Relaxed structures from a DFT study of these cases:
- atomic F on the Si-terminated tetragonal MoSi2(112) surface; 1.2 F atoms/nm²
- subsurface interstitial F under the Si-terminated tetragonal MoSi2(112) surface; 1.2 F atoms/nm²
- inward diffusion of F at the Si-terminated tetragonal MoSi2(112) surface; 1.2 F atoms/nm²
- outward diffusion of F at the Si-terminated tetragonal MoSi2(112) surface; 1.2 F atoms/nm²
- the transition state for diffusion of F into the Si-terminated tetragonal MoSi2(112) surface; 1.2 F atoms/nm²

They can include metastable forms, forms that only their symmetry keeps from distorting, and reference structures, such as a clean host or a free molecule. Many lattices were held, and may come from another functional. Learned potentials proposed many of the starting structures, and made any amorphous part.

A slab (1 F, 20 Mo and 48 Si atoms), relaxed in rev-vdW-DF2 with the first 20 atoms held:
69
Lattice="9.0932 0 0 -4.5466 9.0856 0 0 0 24" pbc="T T F"
Si 2.273 3.452 5.5
Si 6.82 3.452 5.5
Si -2.273 7.995 5.5
Si 2.273 7.995 5.5
Si 0 2.289 6.172
Si 4.546 2.289 6.172
Si 0 6.832 6.172
Si 4.546 6.832 6.172
Mo 2.273 1.168 6.82
Mo 6.82 1.168 6.82
Mo -2.273 5.711 6.82
Mo 2.273 5.711 6.82
Si 0 0.047 7.468
Si 4.546 0.047 7.468
Si 0 4.59 7.468
Si 4.546 4.59 7.468
Si 2.273 3.426 8.141
Si 6.82 3.426 8.141
Si -2.273 7.969 8.141
Si 2.273 7.969 8.141
Mo 0 2.294 8.791
Mo 4.547 2.294 8.791
Mo 0 6.836 8.791
Mo 4.546 6.836 8.79
Si 2.273 1.163 9.404
Si 6.82 1.163 9.403
Si -2.273 5.705 9.402
Si 2.273 5.706 9.404
Si 0.001 0.008 10.101
Si 4.546 0.008 10.101
Si -0.001 4.55 10.099
Si 4.548 4.549 10.099
Mo 2.272 3.424 10.743
Mo 6.819 3.422 10.744
Mo -2.276 7.964 10.739
Mo 2.273 7.965 10.743
Si 0 2.303 11.434
Si 4.549 2.303 11.433
Si 0.002 6.847 11.433
Si 4.546 6.844 11.431
Si 2.273 1.141 12.081
Si 6.82 1.142 12.081
Si -2.272 5.684 12.075
Si 2.272 5.683 12.083
Mo 0.004 0.014 12.713
Mo 4.539 0.015 12.71
Mo -0.003 4.557 12.719
Mo 4.545 4.557 12.718
Si 2.286 3.398 13.291
Si 6.817 3.401 13.303
Si -2.265 7.946 13.295
Si 2.275 7.942 13.299
Si -0.029 2.29 14.215
Si 4.544 2.29 14.24
Si -0.013 6.835 14.202
Si 4.532 6.833 14.194
Mo 2.269 1.11 14.646
Mo 6.813 1.119 14.617
Mo -2.277 5.659 14.627
Mo 2.272 5.656 14.643
Si 4.506 0.022 15.319
Si 9.039 0.032 15.322
Si -0.066 4.572 15.321
Si 4.522 4.566 15.314
Si 2.054 3.334 15.741
Si -2.472 7.86 15.758
Si 2.115 7.894 15.76
Si 6.637 3.317 15.901
F 6.694 3.342 17.537

A slab (1 F, 20 Mo and 48 Si atoms), relaxed in rev-vdW-DF2 with the first 20 atoms held:
69
Lattice="9.0932 0 0 -4.5466 9.0856 0 0 0 24" pbc="T T F"
Si 2.273 3.452 5.5
Si 6.82 3.452 5.5
Si -2.273 7.995 5.5
Si 2.273 7.995 5.5
Si 0 2.289 6.172
Si 4.546 2.289 6.172
Si 0 6.832 6.172
Si 4.546 6.832 6.172
Mo 2.273 1.168 6.82
Mo 6.82 1.168 6.82
Mo -2.273 5.711 6.82
Mo 2.273 5.711 6.82
Si 0 0.047 7.468
Si 4.546 0.047 7.468
Si 0 4.59 7.468
Si 4.546 4.59 7.468
Si 2.273 3.426 8.141
Si 6.82 3.426 8.141
Si -2.273 7.969 8.141
Si 2.273 7.969 8.141
Mo 0.001 2.294 8.79
Mo 4.547 2.294 8.79
Mo 0.001 6.836 8.79
Mo 4.547 6.836 8.789
Si 2.274 1.163 9.404
Si 6.82 1.163 9.403
Si -2.273 5.705 9.403
Si 2.273 5.706 9.404
Si 0.002 0.009 10.1
Si 4.547 0.009 10.101
Si -0.001 4.55 10.098
Si 4.548 4.55 10.099
Mo 2.275 3.424 10.741
Mo 6.819 3.423 10.743
Mo -2.273 7.964 10.739
Mo 2.274 7.966 10.743
Si -0.003 2.304 11.435
Si 4.547 2.304 11.435
Si 0.003 6.846 11.434
Si 4.547 6.847 11.433
Si 2.274 1.142 12.081
Si 6.822 1.142 12.083
Si -2.275 5.685 12.076
Si 2.274 5.684 12.083
Mo 0.005 0.014 12.712
Mo 4.541 0.016 12.711
Mo 0 4.558 12.715
Mo 4.548 4.559 12.72
Si 2.258 3.399 13.288
Si 6.819 3.403 13.301
Si -2.263 7.947 13.295
Si 2.281 7.943 13.3
Si -0.001 2.296 14.242
Si 4.573 2.292 14.225
Si -0.009 6.838 14.205
Si 4.536 6.834 14.191
Mo 2.271 1.111 14.645
Mo 6.819 1.12 14.619
Mo -2.269 5.661 14.629
Mo 2.275 5.657 14.646
Si 4.514 0.029 15.319
Si 9.051 0.023 15.317
Si 0.016 4.564 15.312
Si 4.604 4.57 15.321
Si 2.46 3.336 15.741
Si -2.447 7.862 15.763
Si 2.12 7.897 15.764
Si 6.974 3.321 15.904
F 6.924 3.346 17.541

A slab (1 F, 20 Mo and 48 Si atoms), relaxed in rev-vdW-DF2 with the first 20 atoms held:
69
Lattice="9.0932 0 0 -4.5466 9.0856 0 0 0 24" pbc="T T F"
Si 2.273 3.452 5.5
Si 6.82 3.452 5.5
Si -2.273 7.995 5.5
Si 2.273 7.995 5.5
Si 0 2.289 6.172
Si 4.546 2.289 6.172
Si 0 6.832 6.172
Si 4.546 6.832 6.172
Mo 2.273 1.168 6.82
Mo 6.82 1.168 6.82
Mo -2.273 5.711 6.82
Mo 2.273 5.711 6.82
Si 0 0.047 7.468
Si 4.546 0.047 7.468
Si 0 4.59 7.468
Si 4.546 4.59 7.468
Si 2.273 3.426 8.141
Si 6.82 3.426 8.141
Si -2.273 7.969 8.141
Si 2.273 7.969 8.141
Mo 0 2.295 8.79
Mo 4.547 2.288 8.79
Mo 0.001 6.838 8.807
Mo 4.547 6.837 8.775
Si 2.274 1.168 9.408
Si 6.82 1.168 9.409
Si -2.268 5.702 9.414
Si 2.269 5.702 9.414
Si 0.002 0.024 10.114
Si 4.547 0.009 10.097
Si 0.001 4.545 10.105
Si 4.548 4.522 10.071
Mo 2.271 3.432 10.753
Mo 6.824 3.432 10.752
Mo -2.278 7.965 10.764
Mo 2.279 7.964 10.766
Si 4.546 6.783 11.284
Si -0.001 2.306 11.432
Si 4.546 2.304 11.439
Si 0 6.821 11.428
Si 2.245 1.145 12.076
Si 6.849 1.146 12.076
Si -2.306 5.696 12.142
Si 2.306 5.696 12.141
Mo 4.546 0.008 12.701
Mo 0 0.062 12.695
Mo 4.547 4.478 12.687
Mo 0.001 4.562 12.732
Si 2.271 3.406 13.337
Si 6.819 3.405 13.336
Si -2.161 7.952 13.325
Si 2.159 7.951 13.326
F 4.542 7.184 13.668
Si 4.551 2.233 14.115
Si 0.006 2.322 14.115
Si 0.001 6.838 14.27
Mo 2.262 1.088 14.668
Mo 6.828 1.087 14.665
Mo -2.248 5.638 14.732
Mo 2.25 5.635 14.734
Si 4.545 0.06 15.316
Si 4.582 4.406 15.251
Si 0.021 4.518 15.342
Si 0 0.237 15.431
Si 4.544 6.812 15.405
Si 2.366 3.288 15.866
Si 6.974 3.287 15.863
Si -2.171 7.875 15.862
Si 2.148 7.872 15.862

A slab (1 F, 20 Mo and 48 Si atoms), relaxed in rev-vdW-DF2 with the first 20 atoms held:
69
Lattice="9.0932 0 0 -4.5466 9.0856 0 0 0 24" pbc="T T F"
Si 2.273 3.452 5.5
Si 6.82 3.452 5.5
Si -2.273 7.995 5.5
Si 2.273 7.995 5.5
Si 0 2.289 6.172
Si 4.546 2.289 6.172
Si 0 6.832 6.172
Si 4.546 6.832 6.172
Mo 2.273 1.168 6.82
Mo 6.82 1.168 6.82
Mo -2.273 5.711 6.82
Mo 2.273 5.711 6.82
Si 0 0.047 7.468
Si 4.546 0.047 7.468
Si 0 4.59 7.468
Si 4.546 4.59 7.468
Si 2.273 3.426 8.141
Si 6.82 3.426 8.141
Si -2.273 7.969 8.141
Si 2.273 7.969 8.141
Mo 0 2.295 8.807
Mo 4.547 2.294 8.775
Mo 0.001 6.83 8.79
Mo 4.547 6.838 8.79
Si 2.269 1.159 9.414
Si 6.825 1.159 9.414
Si -2.272 5.711 9.408
Si 2.273 5.711 9.409
Si 0.001 0.003 10.106
Si 0 4.552 10.097
Si 4.547 4.567 10.113
Si 0 9.066 10.072
Mo 2.279 3.422 10.765
Mo 6.814 3.422 10.765
Mo -2.277 7.975 10.753
Mo 2.276 7.975 10.752
Si 4.546 2.242 11.283
Si 0 2.278 11.428
Si 0 6.848 11.439
Si 4.547 6.849 11.431
Si 2.306 1.154 12.141
Si 6.786 1.153 12.141
Si -2.302 5.688 12.075
Si 2.301 5.688 12.076
Mo -0.001 0.018 12.732
Mo 0 4.552 12.7
Mo 4.547 4.604 12.694
Mo -0.002 9.02 12.689
Si 2.156 3.408 13.326
Si 6.931 3.409 13.325
Si -2.275 7.948 13.338
Si 2.275 7.948 13.335
F 4.544 2.639 13.667
Si -0.004 6.775 14.115
Si 4.544 6.864 14.115
Si 0.001 2.293 14.277
Mo 2.248 1.094 14.731
Mo 6.844 1.091 14.734
Mo -2.282 5.629 14.665
Mo 2.282 5.63 14.666
Si 0.005 4.6 15.313
Si -0.023 8.947 15.253
Si 4.534 9.054 15.343
Si 4.553 2.269 15.403
Si 4.548 4.779 15.431
Si 2.186 3.333 15.863
Si 6.951 3.329 15.858
Si -2.373 7.831 15.866
Si 2.231 7.833 15.863

A slab (1 F, 20 Mo and 48 Si atoms), relaxed in rev-vdW-DF2 with the first 20 atoms held:
69
Lattice="9.0932 0 0 -4.5466 9.0856 0 0 0 24" pbc="T T F"
Si 2.273 3.452 5.5
Si 6.82 3.452 5.5
Si -2.273 7.995 5.5
Si 2.273 7.995 5.5
Si 0 2.289 6.172
Si 4.546 2.289 6.172
Si 0 6.832 6.172
Si 4.546 6.832 6.172
Mo 2.273 1.168 6.82
Mo 6.82 1.168 6.82
Mo -2.273 5.711 6.82
Mo 2.273 5.711 6.82
Si 0 0.047 7.468
Si 4.546 0.047 7.468
Si 0 4.59 7.468
Si 4.546 4.59 7.468
Si 2.273 3.426 8.141
Si 6.82 3.426 8.141
Si -2.273 7.969 8.141
Si 2.273 7.969 8.141
Mo 0.009 2.3 8.803
Mo 4.532 2.286 8.797
Mo 4.547 6.811 8.844
Mo 0.015 6.857 8.8
Si -2.228 5.719 9.326
Si 6.818 1.147 9.407
Si 2.266 1.173 9.42
Si 2.237 5.722 9.418
Si 4.398 4.499 9.956
Si 0.019 0.017 10.114
Si 4.525 0.043 10.125
Si -0.01 4.563 10.124
Mo 6.894 3.332 10.687
Mo 2.261 3.435 10.786
Mo -2.268 7.991 10.799
Mo 2.267 7.993 10.762
Si 0.101 6.883 11.381
Si -0.01 2.297 11.462
Si 4.569 2.362 11.495
Si 4.441 6.942 11.504
F 6.065 5.018 11.648
Si 2.267 1.175 12.11
Si 6.79 1.162 12.112
Si 2.249 5.692 12.133
Si -1.867 6.085 12.402
Mo 4.525 0.032 12.753
Mo -0.02 0.063 12.767
Mo 0.003 4.535 12.757
Mo 4.418 4.596 12.927
Si 2.269 3.406 13.393
Si 2.234 7.968 13.362
Si 6.815 3.372 13.45
Si -2.369 8.101 13.466
Si -0.039 2.309 14.264
Si 4.503 2.316 14.253
Si 4.529 6.866 14.277
Si -0.008 6.896 14.372
Mo 6.788 1.119 14.698
Mo 2.247 1.152 14.719
Mo 2.234 5.685 14.702
Mo -2.304 5.674 14.756
Si 0 0.046 15.377
Si 4.547 0.053 15.377
Si -0.083 4.572 15.386
Si 4.446 4.581 15.48
Si 6.501 3.311 15.929
Si 2.002 3.36 15.904
Si 2.436 7.882 15.867
Si -2.141 7.905 15.957

A slab (1 F, 20 Mo and 48 Si atoms), relaxed in rev-vdW-DF2 with the first 20 atoms held:
69
Lattice="9.0932 0 0 -4.5466 9.0856 0 0 0 24" pbc="T T F"
Si 2.273 3.452 5.5
Si 6.82 3.452 5.5
Si -2.273 7.995 5.5
Si 2.273 7.995 5.5
Si 0 2.289 6.172
Si 4.546 2.289 6.172
Si 0 6.832 6.172
Si 4.546 6.832 6.172
Mo 2.273 1.168 6.82
Mo 6.82 1.168 6.82
Mo -2.273 5.711 6.82
Mo 2.273 5.711 6.82
Si 0 0.047 7.468
Si 4.546 0.047 7.468
Si 0 4.59 7.468
Si 4.546 4.59 7.468
Si 2.273 3.426 8.141
Si 6.82 3.426 8.141
Si -2.273 7.969 8.141
Si 2.273 7.969 8.141
Mo 4.489 2.318 8.718
Mo 0.013 2.303 8.799
Mo -0.003 6.826 8.803
Mo 4.54 6.851 8.81
Si 6.916 1.121 9.338
Si 2.294 1.175 9.439
Si -2.277 5.698 9.419
Si 2.265 5.72 9.415
Si 0.016 0.006 10.113
Si 0.008 4.559 10.105
Si 4.516 4.622 10.105
Si -0.037 9 10.072
F 5.122 2.219 10.77
Mo 2.245 3.442 10.776
Mo 6.866 3.474 10.803
Mo -2.293 7.959 10.779
Mo 2.261 8.005 10.767
Si -0.015 2.304 11.46
Si -0.003 6.845 11.476
Si 4.527 6.865 11.457
Si 2.17 1.068 12.077
Si -2.284 5.701 12.119
Si 2.258 5.699 12.103
Si 6.873 1.103 12.226
Si 4.145 2.328 12.279
Mo -0.03 4.544 12.738
Mo 4.532 4.647 12.763
Mo -0.021 9.041 12.811
Mo 4.531 9.083 12.772
Si 6.75 3.399 13.37
Si 2.178 3.451 13.425
Si -2.277 7.934 13.385
Si 2.244 7.928 13.382
Si -0.022 6.803 14.231
Si -0.025 2.298 14.264
Si 4.529 6.866 14.273
Mo 2.262 1.127 14.682
Mo -2.296 5.642 14.698
Mo 2.267 5.648 14.698
Mo 6.814 1.095 14.757
Si 4.549 2.291 14.761
Si 9.082 0.015 15.391
Si 0.005 4.574 15.352
Si 4.536 4.608 15.386
Si -0.049 9.001 15.406
Si 6.988 3.34 15.889
Si -2.394 7.87 15.894
Si 2.204 7.859 15.906
Si 2.22 3.336 15.956

A slab (1 F, 20 Mo and 48 Si atoms), relaxed in rev-vdW-DF2 with the first 20 atoms held:
69
Lattice="9.0932 0 0 -4.5466 9.0856 0 0 0 24" pbc="T T F"
Si 2.273 3.452 5.5
Si 6.82 3.452 5.5
Si -2.273 7.995 5.5
Si 2.273 7.995 5.5
Si 0 2.289 6.172
Si 4.546 2.289 6.172
Si 0 6.832 6.172
Si 4.546 6.832 6.172
Mo 2.273 1.168 6.82
Mo 6.82 1.168 6.82
Mo -2.273 5.711 6.82
Mo 2.273 5.711 6.82
Si 0 0.047 7.468
Si 4.546 0.047 7.468
Si 0 4.59 7.468
Si 4.546 4.59 7.468
Si 2.273 3.426 8.141
Si 6.82 3.426 8.141
Si -2.273 7.969 8.141
Si 2.273 7.969 8.141
Mo 0 2.292 8.791
Mo 4.547 2.291 8.792
Mo 0 6.838 8.79
Mo 4.547 6.836 8.792
Si 2.274 1.16 9.401
Si 6.819 1.161 9.402
Si -2.274 5.705 9.402
Si 2.274 5.705 9.402
Si 0.001 0.006 10.099
Si 4.548 0.014 10.127
Si -0.002 4.549 10.096
Si 4.546 4.55 10.098
Mo 2.268 3.423 10.742
Mo 6.82 3.424 10.74
Mo -2.277 7.964 10.746
Mo 2.274 7.962 10.746
Si 0.001 2.295 11.427
Si 4.548 2.304 11.426
Si 0.003 6.841 11.411
Si 4.548 6.847 11.435
Si 2.285 1.141 12.074
Si 6.814 1.148 12.081
Si -2.284 5.685 12.076
Si 2.274 5.684 12.08
Mo -0.002 0.018 12.715
Mo 4.544 0.017 12.716
Mo -0.008 4.565 12.705
Mo 4.542 4.559 12.712
Si 2.272 3.401 13.298
Si 6.828 3.403 13.302
Si -2.277 7.96 13.297
Si 2.323 7.961 13.285
Si -0.065 6.794 14.095
Si -0.02 2.285 14.209
Si 4.526 2.263 14.15
Si 4.52 6.83 14.255
Mo 2.265 1.115 14.629
Mo 6.821 1.132 14.636
Mo 2.251 5.644 14.631
Mo -2.28 5.654 14.639
Si 9.025 0.011 15.34
Si -0.067 4.561 15.304
Si 4.478 4.554 15.312
Si 1.675 7.873 15.607
Si -2.385 7.899 15.733
Si 4.449 0.366 15.789
Si 2.05 3.333 15.766
Si 6.592 3.333 15.769
F 4.467 0.775 17.389

A slab (1 F, 20 Mo and 48 Si atoms), relaxed in rev-vdW-DF2 with the first 20 atoms held:
69
Lattice="9.0932 0 0 -4.5466 9.0856 0 0 0 24" pbc="T T F"
Si 2.273 3.452 5.5
Si 6.82 3.452 5.5
Si -2.273 7.995 5.5
Si 2.273 7.995 5.5
Si 0 2.289 6.172
Si 4.546 2.289 6.172
Si 0 6.832 6.172
Si 4.546 6.832 6.172
Mo 2.273 1.168 6.82
Mo 6.82 1.168 6.82
Mo -2.273 5.711 6.82
Mo 2.273 5.711 6.82
Si 0 0.047 7.468
Si 4.546 0.047 7.468
Si 0 4.59 7.468
Si 4.546 4.59 7.468
Si 2.273 3.426 8.141
Si 6.82 3.426 8.141
Si -2.273 7.969 8.141
Si 2.273 7.969 8.141
Mo 0 2.297 8.77
Mo 4.548 2.288 8.783
Mo 0 6.837 8.801
Mo 4.546 6.838 8.782
Si 2.274 1.164 9.406
Si 6.819 1.163 9.406
Si -2.271 5.703 9.419
Si 2.272 5.703 9.418
Si 0.001 0.018 10.118
Si 4.547 0.005 10.097
Si 4.548 4.534 10.077
Si 0.001 4.553 10.106
Mo 2.275 3.432 10.741
Mo 6.819 3.432 10.74
Mo -2.268 7.959 10.765
Mo 2.268 7.959 10.766
Si 4.546 6.788 11.339
Si 0 2.296 11.369
Si 4.546 2.304 11.433
Si 0 6.825 11.442
Si 2.257 1.153 12.067
Si 6.835 1.152 12.067
Si -2.311 5.702 12.157
Si 2.31 5.704 12.156
Mo 0.001 0.051 12.638
Mo 4.547 0.01 12.699
Mo 0 4.541 12.716
Mo 4.546 4.48 12.684
Si 2.244 3.405 13.325
Si 6.85 3.403 13.32
Si -2.183 7.981 13.337
Si 2.18 7.979 13.34
Si 0.001 2.195 13.929
F 4.542 7.394 13.937
Si 4.546 2.243 14.11
Si 0 6.827 14.3
Mo 2.293 1.141 14.673
Mo 6.801 1.139 14.672
Mo -2.225 5.629 14.745
Mo 2.224 5.628 14.74
Si 4.54 4.562 15.201
Si 4.546 0.051 15.297
Si -0.002 4.439 15.328
Si 4.542 6.919 15.647
Si 2.439 3.325 15.838
Si 6.619 3.323 15.827
Si -2.306 7.914 15.814
Si 2.285 7.912 15.827
Si 0 2.026 16.269

A slab (1 F, 20 Mo and 48 Si atoms), relaxed in rev-vdW-DF2 with the first 20 atoms held:
69
Lattice="9.0932 0 0 -4.5466 9.0856 0 0 0 24" pbc="T T F"
Si 2.273 3.452 5.5
Si 6.82 3.452 5.5
Si -2.273 7.995 5.5
Si 2.273 7.995 5.5
Si 0 2.289 6.172
Si 4.546 2.289 6.172
Si 0 6.832 6.172
Si 4.546 6.832 6.172
Mo 2.273 1.168 6.82
Mo 6.82 1.168 6.82
Mo -2.273 5.711 6.82
Mo 2.273 5.711 6.82
Si 0 0.047 7.468
Si 4.546 0.047 7.468
Si 0 4.59 7.468
Si 4.546 4.59 7.468
Si 2.273 3.426 8.141
Si 6.82 3.426 8.141
Si -2.273 7.969 8.141
Si 2.273 7.969 8.141
Mo -0.001 2.294 8.783
Mo 4.549 2.296 8.786
Mo 0.001 6.835 8.791
Mo 4.546 6.833 8.785
Si 2.276 1.159 9.404
Si 6.817 1.161 9.401
Si -2.273 5.703 9.407
Si 2.273 5.703 9.405
Si 0.003 0.004 10.093
Si 4.547 4.548 10.13
Si -0.002 4.56 10.096
Si 0 9.083 10.094
Mo 2.275 3.42 10.746
Mo 2.276 7.967 10.742
Mo 6.815 3.426 10.756
Mo -2.272 7.968 10.758
Si 0.005 2.301 11.363
Si 4.539 2.285 11.39
Si -0.006 6.847 11.434
Si 4.555 6.828 11.364
Si 2.269 1.124 12.086
Si 6.821 1.143 12.082
Si -2.284 5.716 12.107
Si 2.278 5.697 12.091
Mo -0.005 0.014 12.699
Mo 4.556 0.004 12.706
Mo 4.539 4.529 12.734
Mo 0.006 4.567 12.697
Si 2.19 3.423 13.328
Si 6.888 3.458 13.338
Si 2.271 7.967 13.345
Si -2.271 7.997 13.538
Si -0.042 2.285 13.921
Si 4.55 6.773 13.878
Si 4.562 2.139 13.976
Si -0.02 6.829 14.205
Mo 6.858 1.143 14.647
Mo 2.219 1.202 14.663
Mo -2.284 5.658 14.653
Mo 2.273 5.726 14.662
Si 4.407 0.032 15.348
Si 4.558 8.936 15.325
Si 0 4.626 15.381
Si 3.27 3.547 15.505
Si 5.917 3.461 15.567
Si 2.046 7.936 15.943
Si 0.132 2.173 16.243
Si 4.537 6.475 16.162
F 1.982 8.012 17.579

A slab (1 F, 20 Mo and 48 Si atoms), relaxed in rev-vdW-DF2 with the first 20 atoms held:
69
Lattice="9.0932 0 0 -4.5466 9.0856 0 0 0 24" pbc="T T F"
Si 2.273 3.452 5.5
Si 6.82 3.452 5.5
Si -2.273 7.995 5.5
Si 2.273 7.995 5.5
Si 0 2.289 6.172
Si 4.546 2.289 6.172
Si 0 6.832 6.172
Si 4.546 6.832 6.172
Mo 2.273 1.168 6.82
Mo 6.82 1.168 6.82
Mo -2.273 5.711 6.82
Mo 2.273 5.711 6.82
Si 0 0.047 7.468
Si 4.546 0.047 7.468
Si 0 4.59 7.468
Si 4.546 4.59 7.468
Si 2.273 3.426 8.141
Si 6.82 3.426 8.141
Si -2.273 7.969 8.141
Si 2.273 7.969 8.141
Mo 0 2.291 8.785
Mo 4.546 2.294 8.797
Mo 0 6.835 8.788
Mo 4.546 6.836 8.783
Si 2.275 1.16 9.411
Si 6.818 1.159 9.404
Si -2.276 5.705 9.404
Si 2.276 5.702 9.407
Si 0.003 0.002 10.086
Si 4.546 0.015 10.108
Si 4.547 4.547 10.129
Si -0.001 4.55 10.097
Mo 2.26 3.426 10.743
Mo 6.83 3.428 10.737
Mo -2.272 7.96 10.741
Mo 2.27 7.957 10.744
Si 0 2.284 11.409
Si 4.548 6.825 11.419
Si 0.004 6.859 11.431
Si 4.548 2.3 11.454
Si 2.301 1.152 12.119
Si 6.799 1.157 12.067
Si -2.282 5.677 12.061
Si 2.274 5.679 12.084
Mo -0.007 4.552 12.734
Mo 4.546 4.567 12.744
Mo 0.005 9.078 12.708
Mo 4.547 9.08 12.654
Si 2.242 3.386 13.296
Si 6.86 3.383 13.319
Si -2.268 7.96 13.307
Si 2.316 7.963 13.294
Si -0.065 6.821 14.087
Si 4.516 6.896 14.138
Si -0.031 2.298 14.157
Mo 6.893 1.077 14.621
Mo -2.283 5.658 14.623
Mo 2.126 1.071 14.671
F 4.543 3.239 14.695
Mo 2.252 5.639 14.657
Si 4.482 0.461 15.31
Si -0.033 4.636 15.339
Si 4.464 9.083 15.28
Si 4.54 4.846 15.443
Si 2.006 3.291 15.723
Si 1.638 7.873 15.663
Si 7.031 3.331 15.831
Si -2.544 7.84 15.768
Si 5.937 1.602 17.013

A slab (1 F, 20 Mo and 48 Si atoms), relaxed in rev-vdW-DF2 with the first 20 atoms held:
69
Lattice="9.0932 0 0 -4.5466 9.0856 0 0 0 24" pbc="T T F"
Si 2.273 3.452 5.5
Si 6.82 3.452 5.5
Si -2.273 7.995 5.5
Si 2.273 7.995 5.5
Si 0 2.289 6.172
Si 4.546 2.289 6.172
Si 0 6.832 6.172
Si 4.546 6.832 6.172
Mo 2.273 1.168 6.82
Mo 6.82 1.168 6.82
Mo -2.273 5.711 6.82
Mo 2.273 5.711 6.82
Si 0 0.047 7.468
Si 4.546 0.047 7.468
Si 0 4.59 7.468
Si 4.546 4.59 7.468
Si 2.273 3.426 8.141
Si 6.82 3.426 8.141
Si -2.273 7.969 8.141
Si 2.273 7.969 8.141
Mo 0.002 2.292 8.778
Mo 4.545 2.296 8.789
Mo 0.001 6.839 8.776
Mo 4.545 6.834 8.774
Si 2.277 1.16 9.412
Si 6.814 1.159 9.405
Si -2.275 5.703 9.402
Si 2.274 5.699 9.406
Si 0.002 0.006 10.09
Si 4.545 0.024 10.117
Si 0 4.545 10.106
Si 4.547 4.544 10.104
Mo 2.26 3.418 10.75
Mo 6.829 3.417 10.729
Mo -2.271 7.962 10.728
Mo 2.266 7.959 10.727
Si 0.001 2.298 11.425
Si 0.007 6.848 11.422
Si 4.546 6.838 11.408
Si 4.554 2.318 11.516
Si 2.283 1.135 12.106
Si 6.8 1.141 12.064
Si -2.252 5.664 12.064
Si 2.248 5.655 12.092
Mo 0.003 0.01 12.667
Mo -0.023 4.547 12.72
Mo 4.562 4.614 12.673
Mo -0.006 9.06 12.706
Si 2.562 3.3 13.34
Si -2.279 7.942 13.304
Si 2.337 7.94 13.272
Si 6.631 3.336 13.354
Si -0.107 6.787 14.039
Si -0.035 2.3 14.116
Si 4.513 6.887 14.161
Mo 6.875 1.065 14.601
Mo -2.304 5.614 14.625
Mo 2.264 5.617 14.626
Mo 2.139 1.046 14.666
Si 9 0.002 15.305
Si 4.498 0.633 15.277
Si -0.02 4.673 15.31
Si 4.514 4.756 15.357
Si 1.546 7.858 15.575
Si 1.95 3.262 15.663
Si 7.201 3.296 15.795
Si -2.574 7.801 15.757
F 4.423 3.583 16.606
Si 5.946 1.761 17.042

A slab (1 F, 20 Mo and 48 Si atoms), relaxed in rev-vdW-DF2 with the first 20 atoms held:
69
Lattice="9.0932 0 0 -4.5466 9.0856 0 0 0 24" pbc="T T F"
Si 2.273 3.452 5.5
Si 6.82 3.452 5.5
Si -2.273 7.995 5.5
Si 2.273 7.995 5.5
Si 0 2.289 6.172
Si 4.546 2.289 6.172
Si 0 6.832 6.172
Si 4.546 6.832 6.172
Mo 2.273 1.168 6.82
Mo 6.82 1.168 6.82
Mo -2.273 5.711 6.82
Mo 2.273 5.711 6.82
Si 0 0.047 7.468
Si 4.546 0.047 7.468
Si 0 4.59 7.468
Si 4.546 4.59 7.468
Si 2.273 3.426 8.141
Si 6.82 3.426 8.141
Si -2.273 7.969 8.141
Si 2.273 7.969 8.141
Mo 0.001 2.292 8.791
Mo 4.547 2.292 8.79
Mo 0.001 6.836 8.792
Mo 4.547 6.838 8.789
Si 2.272 1.16 9.402
Si 6.821 1.161 9.402
Si -2.273 5.705 9.402
Si 2.273 5.704 9.402
Si -0.001 0.014 10.127
Si 4.546 0.006 10.098
Si 0.001 4.55 10.098
Si 4.549 4.548 10.096
Mo 2.278 3.422 10.742
Mo 6.819 3.423 10.739
Mo -2.272 7.963 10.745
Mo 2.271 7.962 10.746
Si 0.001 2.304 11.428
Si 4.547 2.295 11.428
Si -0.004 6.846 11.436
Si 4.543 6.841 11.413
Si 2.26 1.141 12.075
Si 6.824 1.148 12.078
Si -2.263 5.682 12.078
Si 2.272 5.683 12.079
Mo 0.001 0.015 12.717
Mo 4.547 0.017 12.713
Mo 0 4.559 12.709
Mo 4.552 4.564 12.704
Si 2.287 3.401 13.3
Si 6.826 3.4 13.303
Si -2.272 7.958 13.297
Si 2.216 7.959 13.283
Si 4.61 6.788 14.1
Si 0 2.266 14.159
Si 4.547 2.288 14.21
Si 0.024 6.827 14.263
Mo 2.283 1.116 14.63
Mo 6.817 1.133 14.631
Mo -2.27 5.65 14.646
Mo 2.289 5.643 14.627
Si 4.612 0.008 15.336
Si -0.008 4.54 15.307
Si 4.533 4.546 15.299
Si 2.874 7.875 15.599
Si -2.175 7.902 15.734
Si 0.097 0.36 15.789
Si 2.183 3.343 15.777
Si 6.734 3.335 15.784
F 0.069 0.776 17.388
